Relaxed structures: F-43m AlP(100) on Cm InGa3N4(010) [wurtzite (11-20)]

4 cells of AlP(100) on 1 of InGa3N4(010), with [010] along [001]; the film is strained by +3.9% and −2.4% in the plane and −0.5% along its normal. The learned potential PET-MAD placed the film on the substrate, for up to three pairs of terminations. DFT then relaxed up to 6 Å on each side of the interface, with the rest of the substrate held and the rest of the film rigid, and the same atoms of each slab alone.

The interface (28 Al, 42 Ga, 14 In, 56 N and 28 P atoms), relaxed in r2SCAN+rVV10:
168
Lattice="5.6767 0 0 0.0513 10.6655 0 0 0 53.76" pbc="T T F"
N 0.993 0.773 6.865
In 2.765 5.261 7.018
N 0.87 6.091 7.023
N 2.895 3.227 7.078
N 2.797 8.745 7.207
Ga 1.182 2.551 7.32
Ga 2.637 10.587 7.289
Ga 1.158 7.874 7.37
In 5.63 0.019 8.54
Ga 5.699 5.362 8.607
N 3.924 6.105 8.568
N 3.65 0.702 8.682
Ga 3.817 2.658 8.657
N 0.016 3.348 8.669
Ga 3.828 8.039 8.677
N 5.69 8.57 8.735
N 1.018 0.766 10.249
Ga 2.792 0.013 10.323
Ga 0.97 2.702 10.336
N 2.871 3.216 10.313
In 2.882 5.346 10.267
N 0.857 5.998 10.29
Ga 0.977 7.957 10.346
N 2.851 8.668 10.33
In 0.002 0 11.929
N 3.672 0.67 11.929
Ga 3.78 2.625 11.929
N 5.662 3.346 11.929
Ga 5.674 5.354 11.929
N 3.914 6.117 11.929
Ga 3.816 8.043 11.929
N 0.043 8.541 11.929
Ga 2.81 0.021 13.56
N 1.05 0.784 13.56
Ga 0.952 2.711 13.56
N 2.856 3.208 13.56
In 2.866 5.333 13.56
N 0.859 6.002 13.56
Ga 0.968 7.957 13.56
N 2.85 8.679 13.56
In 0.002 0 15.192
N 3.672 0.67 15.192
Ga 3.78 2.625 15.192
N 5.662 3.346 15.192
Ga 5.674 5.354 15.192
N 3.914 6.117 15.192
Ga 3.816 8.043 15.192
N 0.043 8.541 15.192
Ga 2.81 0.021 16.824
N 1.05 0.784 16.824
Ga 0.952 2.711 16.824
N 2.856 3.208 16.824
In 2.866 5.333 16.824
N 0.859 6.002 16.824
Ga 0.968 7.957 16.824
N 2.85 8.679 16.824
In 0.002 0 18.456
N 3.672 0.67 18.456
Ga 3.78 2.625 18.456
N 5.662 3.346 18.456
Ga 5.674 5.354 18.456
N 3.914 6.117 18.456
Ga 3.816 8.043 18.456
N 0.043 8.541 18.456
Ga 2.81 0.021 20.087
N 1.05 0.784 20.087
Ga 0.952 2.711 20.087
N 2.856 3.208 20.087
In 2.866 5.333 20.087
N 0.859 6.002 20.087
Ga 0.968 7.957 20.087
N 2.85 8.679 20.087
In 0.002 0 21.719
N 3.672 0.67 21.719
Ga 3.78 2.625 21.719
N 5.662 3.346 21.719
Ga 5.674 5.354 21.719
N 3.914 6.117 21.719
Ga 3.816 8.043 21.719
N 0.043 8.541 21.719
Ga 2.81 0.021 23.351
N 1.05 0.784 23.351
Ga 0.952 2.711 23.351
N 2.856 3.208 23.351
In 2.866 5.333 23.351
N 0.859 6.002 23.351
Ga 0.968 7.957 23.351
N 2.85 8.679 23.351
Ga 3.802 2.637 24.939
N 5.67 3.344 24.924
Ga 3.843 8.051 24.939
N 0.053 8.562 24.923
In 0.007 0.02 25.03
N 3.658 0.681 25.004
Ga 5.66 5.35 24.99
N 3.888 6.116 25.036
N 2.855 3.247 26.545
Ga 1.002 7.994 26.549
Ga 2.774 0.046 26.634
Ga 0.978 2.717 26.558
N 0.804 6.042 26.644
N 2.879 8.71 26.57
N 1.001 0.783 26.74
In 2.804 5.358 26.682
Ga 3.997 2.717 28
N 0.016 3.429 28.005
Ga 4.037 8.065 28.004
N 0.116 8.581 28.073
Ga 5.587 5.295 28.24
N 3.603 0.799 28.269
N 3.777 6.149 28.413
In 5.678 10.613 28.421
Al 2.666 1.243 29.783
Al 2.716 6.604 29.833
P 3.639 3.184 30.519
P 0.744 5.689 30.494
P 3.666 8.564 30.539
P 0.771 0.412 30.729
Al 5.081 7.147 31.839
Al 5.008 1.855 31.929
Al 2.104 4.319 31.893
Al 2.187 9.64 31.998
P 3.599 5.745 33.182
P 3.587 0.419 33.256
P 0.738 3.087 33.35
P 0.756 8.368 33.342
Al 2.175 1.726 34.65
Al 4.98 4.446 34.636
Al 2.215 7.037 34.635
Al 5.027 9.755 34.649
P 0.735 0.409 36.001
P 3.586 3.075 36.001
P 0.761 5.741 36.001
P 3.612 8.408 36.001
Al 5 1.741 37.365
Al 2.174 4.408 37.365
Al 5.025 7.074 37.365
Al 2.2 9.741 37.365
P 3.573 0.409 38.72
P 0.748 3.075 38.72
P 3.599 5.741 38.72
P 0.773 8.408 38.72
Al 2.161 1.741 40.084
Al 5.013 4.408 40.084
Al 2.187 7.074 40.084
Al 5.038 9.741 40.084
P 0.735 0.409 41.438
P 3.586 3.075 41.438
P 0.761 5.741 41.438
P 3.612 8.408 41.438
Al 5.002 1.743 42.811
Al 2.176 4.409 42.789
Al 5.027 7.076 42.811
Al 2.202 9.742 42.789
P 3.567 0.397 44.15
P 3.592 5.73 44.15
P 0.754 3.095 44.151
P 0.779 8.428 44.151
Al 2.158 1.74 45.518
Al 2.184 7.073 45.518
Al 5.007 4.412 45.554
Al 5.033 9.745 45.554
P 0.576 0.596 46.932
P 3.741 2.893 46.931
Al 2.164 4.403 46.9
P 0.601 5.929 46.932
P 3.766 8.226 46.931
Al 2.19 9.736 46.9

The strained slab of F-43m AlP(100) alone (28 Al and 28 P atoms), relaxed in r2SCAN+rVV10:
56
Lattice="5.6767 0 0 0.0513 10.6655 0 0 0 30.24" pbc="T T F"
P 0.583 0.228 6.891
Al 2.167 1.743 6.881
P 3.75 3.26 6.889
P 0.609 5.56 6.891
Al 2.194 7.075 6.886
P 3.777 8.593 6.891
Al 5.005 1.744 8.289
Al 2.179 4.409 8.325
Al 5.032 7.077 8.289
Al 2.205 9.743 8.324
P 3.578 0.423 9.685
P 0.755 3.064 9.685
P 3.603 5.756 9.685
P 0.781 8.398 9.685
Al 5.018 4.41 11.041
Al 5.043 9.743 11.041
Al 2.166 1.743 11.055
Al 2.192 7.076 11.054
P 0.741 0.41 12.403
P 3.592 3.076 12.403
P 0.767 5.743 12.403
P 3.618 8.409 12.403
Al 5.005 1.743 13.767
Al 2.18 4.409 13.767
Al 5.031 7.076 13.767
Al 2.206 9.742 13.767
P 3.579 0.41 15.122
P 0.754 3.076 15.122
P 3.605 5.743 15.122
P 0.779 8.409 15.122
Al 2.167 1.743 16.486
Al 5.018 4.409 16.486
Al 2.193 7.076 16.486
Al 5.044 9.742 16.486
P 0.741 0.41 17.84
P 3.592 3.076 17.84
P 0.767 5.743 17.84
P 3.618 8.409 17.84
Al 5.008 1.745 19.212
Al 2.182 4.41 19.191
Al 5.033 7.077 19.212
Al 2.208 9.743 19.191
P 3.572 0.398 20.551
P 0.76 3.097 20.553
P 3.598 5.731 20.551
P 0.785 8.429 20.553
Al 2.164 1.742 21.919
Al 2.19 7.074 21.919
Al 5.013 4.413 21.956
Al 5.039 9.746 21.956
P 0.582 0.598 23.334
P 3.747 2.894 23.333
Al 2.17 4.405 23.302
P 0.607 5.93 23.334
P 3.772 8.227 23.333
Al 2.196 9.737 23.302

The interface (28 Al, 42 Ga, 14 In, 56 N and 28 P atoms), relaxed in r2SCAN+rVV10:
168
Lattice="5.6767 0 0 0.0513 10.6655 0 0 0 56" pbc="T T F"
N 0.993 0.773 7.363
In 2.765 5.261 7.516
N 0.87 6.091 7.521
N 2.895 3.227 7.575
N 2.797 8.745 7.705
Ga 1.182 2.551 7.818
Ga 2.637 10.587 7.787
Ga 1.158 7.874 7.868
In 5.63 0.019 9.038
Ga 5.699 5.362 9.104
N 3.924 6.105 9.066
N 3.65 0.702 9.18
Ga 3.817 2.658 9.155
N 0.016 3.348 9.167
Ga 3.828 8.039 9.175
N 5.69 8.57 9.233
N 1.018 0.766 10.747
Ga 2.792 0.013 10.821
Ga 0.97 2.702 10.834
N 2.871 3.216 10.811
In 2.882 5.346 10.765
N 0.857 5.998 10.788
Ga 0.977 7.957 10.844
N 2.851 8.668 10.828
In 0.002 0 12.426
N 3.672 0.67 12.426
Ga 3.78 2.625 12.426
N 5.662 3.346 12.426
Ga 5.674 5.354 12.426
N 3.914 6.117 12.426
Ga 3.816 8.043 12.426
N 0.043 8.541 12.426
Ga 2.81 0.021 14.058
N 1.05 0.784 14.058
Ga 0.952 2.711 14.058
N 2.856 3.208 14.058
In 2.866 5.333 14.058
N 0.859 6.002 14.058
Ga 0.968 7.957 14.058
N 2.85 8.679 14.058
In 0.002 0 15.69
N 3.672 0.67 15.69
Ga 3.78 2.625 15.69
N 5.662 3.346 15.69
Ga 5.674 5.354 15.69
N 3.914 6.117 15.69
Ga 3.816 8.043 15.69
N 0.043 8.541 15.69
Ga 2.81 0.021 17.322
N 1.05 0.784 17.322
Ga 0.952 2.711 17.322
N 2.856 3.208 17.322
In 2.866 5.333 17.322
N 0.859 6.002 17.322
Ga 0.968 7.957 17.322
N 2.85 8.679 17.322
In 0.002 0 18.953
N 3.672 0.67 18.953
Ga 3.78 2.625 18.953
N 5.662 3.346 18.953
Ga 5.674 5.354 18.953
N 3.914 6.117 18.953
Ga 3.816 8.043 18.953
N 0.043 8.541 18.953
Ga 2.81 0.021 20.585
N 1.05 0.784 20.585
Ga 0.952 2.711 20.585
N 2.856 3.208 20.585
In 2.866 5.333 20.585
N 0.859 6.002 20.585
Ga 0.968 7.957 20.585
N 2.85 8.679 20.585
In 0.002 0 22.217
N 3.672 0.67 22.217
Ga 3.78 2.625 22.217
N 5.662 3.346 22.217
Ga 5.674 5.354 22.217
N 3.914 6.117 22.217
Ga 3.816 8.043 22.217
N 0.043 8.541 22.217
Ga 2.81 0.021 23.848
N 1.05 0.784 23.848
Ga 0.952 2.711 23.848
N 2.856 3.208 23.848
In 2.866 5.333 23.848
N 0.859 6.002 23.848
Ga 0.968 7.957 23.848
N 2.85 8.679 23.848
N 3.708 0.688 25.445
Ga 3.863 8.027 25.445
N 0.066 8.568 25.438
In 0.037 0.035 25.524
Ga 3.752 2.64 25.466
N 5.629 3.333 25.495
Ga 5.641 5.331 25.462
N 3.871 6.098 25.548
Ga 1.081 7.951 26.96
Ga 2.924 0.038 27.09
N 1.141 0.79 27.12
N 2.765 3.256 27.05
N 0.796 6.013 27.063
N 2.938 8.7 27.07
Ga 0.881 2.728 27.164
In 2.814 5.369 27.245
Ga 3.599 2.527 28.641
N 0.283 8.519 28.611
N 3.97 0.572 28.662
Ga 5.513 5.509 28.727
Ga 3.934 8.225 28.706
N 5.352 3.539 28.803
In 0.36 0.073 28.956
N 3.719 6.248 28.973
P 0.777 7.365 29.892
P 1.85 1.784 30.153
Al 3.374 0.111 30.492
Al 0.143 3.155 30.636
Al 2.788 6.305 30.593
Al 5.261 8.672 31.388
P 1.434 4.709 31.911
P 4.368 1.843 32.024
P 1.475 9.88 32.154
P 4.016 7.081 32.442
Al 2.826 3.204 33.303
Al 0.072 0.616 33.492
Al 5.679 5.807 33.503
Al 2.7 8.559 33.658
P 1.452 1.95 34.833
P 4.219 4.476 34.808
P 4.286 9.916 34.831
P 1.336 7.153 34.923
Al 2.794 0.54 36.213
Al 5.645 3.207 36.213
Al 2.819 5.873 36.213
Al 5.67 8.539 36.213
P 4.218 1.874 37.567
P 1.393 4.54 37.567
P 4.244 7.207 37.567
P 1.419 9.873 37.567
Al 5.632 0.54 38.931
Al 2.806 3.207 38.931
Al 5.658 5.873 38.931
Al 2.832 8.539 38.931
P 1.38 1.874 40.285
P 4.231 4.54 40.285
P 1.406 7.207 40.285
P 4.257 9.873 40.285
Al 2.794 0.54 41.65
Al 5.645 3.207 41.65
Al 2.819 5.873 41.65
Al 5.67 8.539 41.65
P 4.219 1.872 42.978
P 1.391 4.545 43.019
P 4.244 7.205 42.978
P 1.416 9.877 43.019
Al 2.838 3.194 44.35
Al 2.863 8.527 44.35
Al 5.599 0.56 44.358
Al 5.625 5.893 44.358
P 1.381 1.881 45.689
P 1.407 7.214 45.689
P 4.229 4.538 45.755
P 4.254 9.871 45.755
Al 2.426 0.196 46.982
Al 0.339 3.56 46.986
Al 2.452 5.529 46.982
Al 0.365 8.893 46.986
P 1.364 4.582 48.673
P 1.39 9.914 48.673

The strained slab of F-43m AlP(100) alone (28 Al and 28 P atoms), relaxed in r2SCAN+rVV10:
56
Lattice="5.6767 0 0 0.0513 10.6655 0 0 0 33.6" pbc="T T F"
P 1.354 1.871 7.05
P 1.376 7.206 7.05
Al 2.414 0.892 8.718
Al 0.32 2.877 8.718
Al 2.436 6.226 8.718
Al 0.342 8.211 8.718
P 4.204 1.887 9.947
P 4.226 7.219 9.947
P 1.38 4.55 10.023
P 1.406 9.883 10.021
Al 5.592 0.544 11.364
Al 2.813 3.222 11.367
Al 5.617 5.878 11.364
Al 2.839 8.556 11.367
P 1.364 1.882 12.71
P 4.216 4.55 12.73
P 1.39 7.215 12.71
P 4.242 9.883 12.73
Al 2.776 0.548 14.083
Al 5.627 3.215 14.083
Al 2.802 5.881 14.083
Al 5.653 8.547 14.083
P 4.201 1.882 15.437
P 1.375 4.548 15.437
P 4.226 7.215 15.437
P 1.401 9.881 15.437
Al 5.614 0.548 16.801
Al 2.789 3.215 16.801
Al 5.64 5.881 16.801
Al 2.815 8.547 16.801
P 1.363 1.882 18.155
P 4.214 4.548 18.155
P 1.388 7.215 18.155
P 4.239 9.881 18.155
Al 2.776 0.548 19.52
Al 5.627 3.215 19.52
Al 2.802 5.881 19.52
Al 5.653 8.547 19.52
P 4.201 1.88 20.848
P 4.227 7.213 20.848
P 1.373 4.553 20.889
P 1.399 9.886 20.889
Al 5.582 0.568 22.228
Al 2.82 3.203 22.22
Al 5.608 5.901 22.228
Al 2.846 8.535 22.22
P 1.363 1.889 23.559
P 4.211 4.546 23.625
P 1.389 7.222 23.559
P 4.236 9.879 23.625
Al 2.409 0.204 24.852
Al 0.321 3.568 24.856
Al 2.434 5.537 24.852
Al 0.347 8.901 24.856
P 1.346 4.59 26.543
P 1.372 9.922 26.543
